Relaxed surfaces of Sc2CO (I41/amd)

Miller indices refer to the conventional cell with roughly a = 4.5 Å, c = 9.2 Å. A slab's termination, or an adsorbate's site, needn't be the most stable one. Unless it was free, the lattice is the bulk crystal's, which may come from another functional.

A (100) slab with H added as an adsorbate (C16HO16Sc32), relaxed in RPBE with the first 32 atoms held:
65
Lattice="9.1957 0 0 0 9.322 0 0 0 21.7968" pbc="T T F"
Sc 1.149 1.105 6.237
Sc 5.747 1.105 6.237
C 3.448 1.197 6.244
C 8.046 1.197 6.244
O 1.149 3.548 6.249
O 5.747 3.548 6.249
O 3.448 5.774 6.249
O 8.046 5.774 6.249
C 1.149 8.125 6.244
C 5.747 8.125 6.244
Sc 3.448 8.217 6.237
Sc 8.046 8.217 6.237
Sc 3.448 3.434 6.297
Sc 8.046 3.434 6.297
Sc 1.149 5.888 6.297
Sc 5.747 5.888 6.297
O 1.149 1.155 8.501
Sc 3.448 1.214 8.487
O 5.747 1.155 8.501
Sc 8.046 1.214 8.487
Sc 1.149 3.548 8.499
C 3.448 3.493 8.484
Sc 5.747 3.548 8.499
C 8.046 3.493 8.484
C 1.149 5.829 8.484
Sc 3.448 5.774 8.499
C 5.747 5.829 8.484
Sc 8.046 5.774 8.499
Sc 1.149 8.108 8.487
Sc 5.747 8.108 8.487
O 3.448 8.167 8.501
O 8.046 8.167 8.501
Sc 1.142 1.107 10.788
Sc 5.755 1.107 10.788
C 3.448 1.177 10.837
C 8.046 1.167 10.815
Sc 3.448 3.443 10.813
Sc 8.046 3.443 10.794
O 1.161 3.504 10.827
O 5.735 3.504 10.827
O 3.448 5.817 10.82
O 8.046 5.824 10.801
Sc 1.14 5.882 10.796
Sc 5.757 5.882 10.796
C 1.15 8.153 10.81
Sc 3.448 8.206 10.762
C 5.747 8.153 10.81
Sc 8.046 8.207 10.772
Sc 3.448 1.142 12.976
Sc 8.046 1.217 12.991
Sc 1.096 3.572 13.037
Sc 5.801 3.572 13.037
Sc 8.046 5.789 13.047
Sc 3.448 5.851 13.009
Sc 1.126 8.1 12.989
Sc 5.77 8.1 12.989
O 1.149 1.086 13.059
O 5.748 1.086 13.059
C 3.448 3.45 13.128
C 8.046 3.465 13.054
C 1.152 5.851 13.065
C 5.745 5.851 13.065
O 3.448 8.191 13.055
O 8.046 8.191 13.053
H 3.448 3.733 14.225

A (100) slab with O added as an adsorbate (C16O17Sc32), relaxed in RPBE with the first 32 atoms held:
65
Lattice="9.1957 0 0 0 9.322 0 0 0 21.7968" pbc="T T F"
Sc 1.149 1.105 6.237
Sc 5.747 1.105 6.237
C 3.448 1.197 6.244
C 8.046 1.197 6.244
O 1.149 3.548 6.249
O 5.747 3.548 6.249
O 3.448 5.774 6.249
O 8.046 5.774 6.249
C 1.149 8.125 6.244
C 5.747 8.125 6.244
Sc 3.448 8.217 6.237
Sc 8.046 8.217 6.237
Sc 3.448 3.434 6.297
Sc 8.046 3.434 6.297
Sc 1.149 5.888 6.297
Sc 5.747 5.888 6.297
O 1.149 1.155 8.501
Sc 3.448 1.214 8.487
O 5.747 1.155 8.501
Sc 8.046 1.214 8.487
Sc 1.149 3.548 8.499
C 3.448 3.493 8.484
Sc 5.747 3.548 8.499
C 8.046 3.493 8.484
C 1.149 5.829 8.484
Sc 3.448 5.774 8.499
C 5.747 5.829 8.484
Sc 8.046 5.774 8.499
Sc 1.149 8.108 8.487
Sc 5.747 8.108 8.487
O 3.448 8.167 8.501
O 8.046 8.167 8.501
Sc 1.15 1.096 10.775
Sc 5.748 1.113 10.773
C 3.454 1.176 10.804
C 8.042 1.166 10.815
Sc 8.035 3.444 10.804
O 1.146 3.497 10.817
Sc 3.45 3.454 10.806
O 5.743 3.506 10.799
O 3.46 5.818 10.784
O 8.046 5.812 10.823
Sc 1.153 5.904 10.842
Sc 5.715 5.876 10.806
C 1.151 8.165 10.797
Sc 3.447 8.208 10.797
C 5.753 8.153 10.809
Sc 8.052 8.205 10.799
O 1.149 1.122 13.044
O 5.752 1.124 13.043
Sc 3.478 1.22 12.985
Sc 8.023 1.215 12.994
Sc 1.148 3.449 13.009
Sc 7.966 5.756 13.046
C 1.159 5.864 13.016
Sc 1.175 8.134 13.047
Sc 5.739 8.107 12.991
O 3.494 8.267 13.006
C 3.441 3.46 13.066
Sc 5.735 3.544 13.061
C 8.047 3.464 13.06
Sc 3.439 5.767 13.119
C 5.744 5.855 13.063
O 8.045 8.214 13.067
O 1.611 6.406 14.257

A (100) slab with O added as an adsorbate (C16O17Sc32), relaxed in RPBE with the first 32 atoms held:
65
Lattice="9.1957 0 0 0 9.322 0 0 0 21.7968" pbc="T T F"
Sc 1.149 1.105 6.237
Sc 5.747 1.105 6.237
C 3.448 1.197 6.244
C 8.046 1.197 6.244
O 1.149 3.548 6.249
O 5.747 3.548 6.249
O 3.448 5.774 6.249
O 8.046 5.774 6.249
C 1.149 8.125 6.244
C 5.747 8.125 6.244
Sc 3.448 8.217 6.237
Sc 8.046 8.217 6.237
Sc 3.448 3.434 6.297
Sc 8.046 3.434 6.297
Sc 1.149 5.888 6.297
Sc 5.747 5.888 6.297
O 1.149 1.155 8.501
Sc 3.448 1.214 8.487
O 5.747 1.155 8.501
Sc 8.046 1.214 8.487
Sc 1.149 3.548 8.499
C 3.448 3.493 8.484
Sc 5.747 3.548 8.499
C 8.046 3.493 8.484
C 1.149 5.829 8.484
Sc 3.448 5.774 8.499
C 5.747 5.829 8.484
Sc 8.046 5.774 8.499
Sc 1.149 8.108 8.487
Sc 5.747 8.108 8.487
O 3.448 8.167 8.501
O 8.046 8.167 8.501
Sc 1.149 1.096 10.77
Sc 5.747 1.112 10.774
C 3.454 1.172 10.813
C 8.04 1.172 10.813
O 1.149 3.491 10.812
Sc 3.456 3.451 10.804
O 5.747 3.506 10.802
Sc 8.038 3.451 10.804
O 3.463 5.814 10.804
O 8.031 5.814 10.804
Sc 1.149 5.904 10.843
Sc 5.747 5.876 10.806
C 1.149 8.172 10.785
Sc 3.443 8.203 10.798
C 5.747 8.154 10.811
Sc 8.052 8.203 10.798
O 1.149 1.127 13.044
O 5.747 1.123 13.045
Sc 3.475 1.22 12.99
Sc 8.02 1.22 12.99
Sc 1.149 3.444 13.001
C 1.149 5.874 12.971
Sc 1.149 8.142 13.041
Sc 5.747 8.109 12.991
O 3.467 8.23 13.044
O 8.027 8.23 13.044
C 3.443 3.47 13.07
Sc 5.747 3.547 13.064
C 8.052 3.47 13.07
Sc 3.483 5.764 13.085
Sc 8.012 5.764 13.085
C 5.747 5.854 13.064
O 1.149 6.397 14.276

A (100) slab with O added as an adsorbate (C16O17Sc32), relaxed in RPBE with the first 32 atoms held:
65
Lattice="9.1957 0 0 0 9.322 0 0 0 21.7968" pbc="T T F"
Sc 1.149 1.105 6.237
Sc 5.747 1.105 6.237
C 3.448 1.197 6.244
C 8.046 1.197 6.244
O 1.149 3.548 6.249
O 5.747 3.548 6.249
O 3.448 5.774 6.249
O 8.046 5.774 6.249
C 1.149 8.125 6.244
C 5.747 8.125 6.244
Sc 3.448 8.217 6.237
Sc 8.046 8.217 6.237
Sc 3.448 3.434 6.297
Sc 8.046 3.434 6.297
Sc 1.149 5.888 6.297
Sc 5.747 5.888 6.297
O 1.149 1.155 8.501
Sc 3.448 1.214 8.487
O 5.747 1.155 8.501
Sc 8.046 1.214 8.487
Sc 1.149 3.548 8.499
C 3.448 3.493 8.484
Sc 5.747 3.548 8.499
C 8.046 3.493 8.484
C 1.149 5.829 8.484
Sc 3.448 5.774 8.499
C 5.747 5.829 8.484
Sc 8.046 5.774 8.499
Sc 1.149 8.108 8.487
Sc 5.747 8.108 8.487
O 3.448 8.167 8.501
O 8.046 8.167 8.501
Sc 1.149 1.146 10.777
Sc 5.747 1.117 10.779
C 3.45 1.166 10.807
C 8.045 1.166 10.807
O 1.149 3.481 10.755
Sc 3.427 3.453 10.807
O 5.747 3.506 10.791
Sc 8.068 3.453 10.807
O 3.46 5.812 10.799
O 8.035 5.812 10.799
Sc 1.149 5.868 10.838
Sc 5.747 5.869 10.809
C 1.149 8.172 10.825
Sc 3.453 8.207 10.797
C 5.747 8.154 10.82
Sc 8.042 8.207 10.797
O 5.747 1.124 13.043
Sc 3.467 1.223 12.993
Sc 8.027 1.223 12.993
C 3.466 3.452 13.049
Sc 5.747 3.526 13.038
C 8.028 3.452 13.049
C 1.149 5.86 12.972
Sc 5.747 8.094 13.002
Sc 1.149 8.204 12.955
O 1.149 1.11 13.062
Sc 1.149 3.549 13.15
Sc 3.481 5.722 13.091
Sc 8.014 5.722 13.091
C 5.747 5.854 13.064
O 3.442 8.23 13.067
O 8.052 8.23 13.067
O 1.149 5.369 14.291

A (001) slab with H added as an adsorbate (C8HO8Sc16), relaxed in RPBE with the first 16 atoms held:
33
Lattice="4.5978 4.5978 0 -4.5978 4.5978 0 0 0 22.0026" pbc="T T F"
O 0 1.149 6.313
C -2.299 3.448 6.29
Sc 0 3.448 6.318
C 2.299 3.448 6.29
Sc -2.299 5.747 6.341
O 0 5.747 6.313
Sc 2.299 5.747 6.341
Sc 0 8.046 6.318
Sc -2.299 3.448 8.515
O 0 3.448 8.514
Sc 2.299 3.448 8.515
O 0 8.046 8.514
Sc 0 1.149 8.645
C -2.299 5.747 8.596
Sc 0 5.747 8.645
C 2.299 5.747 8.596
Sc -2.299 5.747 10.839
Sc 2.299 5.747 10.839
C 0 1.158 10.922
C 0 5.739 10.922
Sc 0 8.047 10.93
O -2.293 3.449 10.996
Sc 0 3.449 10.995
O 2.293 3.449 10.996
Sc 0.001 1.112 13.121
Sc -2.364 3.446 13.135
Sc 2.364 3.448 13.134
Sc -0.001 5.785 13.121
O -2.298 5.749 13.196
O 2.299 5.749 13.196
C 0 8.047 13.211
C 0 3.449 13.292
H 0.001 3.451 14.425

A (001) slab with O added as an adsorbate (C8O9Sc16), relaxed in RPBE with the first 16 atoms held:
33
Lattice="4.5978 4.5978 0 -4.5978 4.5978 0 0 0 22.0026" pbc="T T F"
O 0 1.149 6.313
C -2.299 3.448 6.29
Sc 0 3.448 6.318
C 2.299 3.448 6.29
Sc -2.299 5.747 6.341
O 0 5.747 6.313
Sc 2.299 5.747 6.341
Sc 0 8.046 6.318
Sc -2.299 3.448 8.515
O 0 3.448 8.514
Sc 2.299 3.448 8.515
O 0 8.046 8.514
Sc 0 1.149 8.645
C -2.299 5.747 8.596
Sc 0 5.747 8.645
C 2.299 5.747 8.596
C -0.002 1.147 10.904
Sc 2.297 5.745 10.853
Sc -2.306 5.752 10.853
C 0.001 5.761 10.914
O -2.303 3.447 10.993
Sc 0.014 3.436 11.01
O 2.306 3.456 10.96
Sc -0.036 8.064 10.964
Sc -2.389 3.449 13.142
O -2.267 5.689 13.144
Sc -0.006 5.803 13.129
Sc 0.017 1.151 13.195
C 0.026 3.435 13.156
Sc 2.292 3.442 13.233
O 2.282 5.764 13.213
C 0 8.05 13.211
O 0.518 3.004 14.417

A (001) slab with O added as an adsorbate (C8O9Sc16), relaxed in RPBE with the first 16 atoms held:
33
Lattice="4.5978 4.5978 0 -4.5978 4.5978 0 0 0 22.0026" pbc="T T F"
O 0 1.149 6.313
C -2.299 3.448 6.29
Sc 0 3.448 6.318
C 2.299 3.448 6.29
Sc -2.299 5.747 6.341
O 0 5.747 6.313
Sc 2.299 5.747 6.341
Sc 0 8.046 6.318
Sc -2.299 3.448 8.515
O 0 3.448 8.514
Sc 2.299 3.448 8.515
O 0 8.046 8.514
Sc 0 1.149 8.645
C -2.299 5.747 8.596
Sc 0 5.747 8.645
C 2.299 5.747 8.596
Sc 2.294 5.742 10.849
Sc -2.304 5.752 10.849
C -0.001 1.135 10.913
C -0.001 5.762 10.913
O -2.305 3.448 10.989
Sc 0.012 3.448 11.005
O 2.307 3.448 10.951
Sc -0.034 8.046 10.957
Sc -2.39 3.448 13.134
C 0.029 3.448 13.115
Sc 0.009 1.121 13.161
Sc 2.295 3.448 13.218
O -2.299 5.71 13.191
Sc 0.009 5.776 13.161
O 2.299 5.784 13.191
C 0 8.046 13.205
O 0.513 3.448 14.433

A (001) slab with O added as an adsorbate (C8O9Sc16), relaxed in RPBE with the first 16 atoms held:
33
Lattice="4.5978 4.5978 0 -4.5978 4.5978 0 0 0 22.0026" pbc="T T F"
O 0 1.149 6.313
C -2.299 3.448 6.29
Sc 0 3.448 6.318
C 2.299 3.448 6.29
Sc -2.299 5.747 6.341
O 0 5.747 6.313
Sc 2.299 5.747 6.341
Sc 0 8.046 6.318
Sc -2.299 3.448 8.515
O 0 3.448 8.514
Sc 2.299 3.448 8.515
O 0 8.046 8.514
Sc 0 1.149 8.645
C -2.299 5.747 8.596
Sc 0 5.747 8.645
C 2.299 5.747 8.596
C 0 1.146 10.897
Sc -2.302 5.749 10.852
Sc 2.302 5.749 10.852
C 0 5.765 10.913
Sc 0 3.44 11.005
O -2.313 3.452 10.986
O 2.313 3.452 10.986
Sc 0 8.067 10.965
C 0 3.44 13.106
Sc 0 5.802 13.124
Sc 0 1.152 13.188
Sc -2.34 3.429 13.197
Sc 2.34 3.429 13.197
O -2.276 5.755 13.203
O 2.276 5.755 13.203
C 0 8.055 13.215
O 0 3.01 14.435
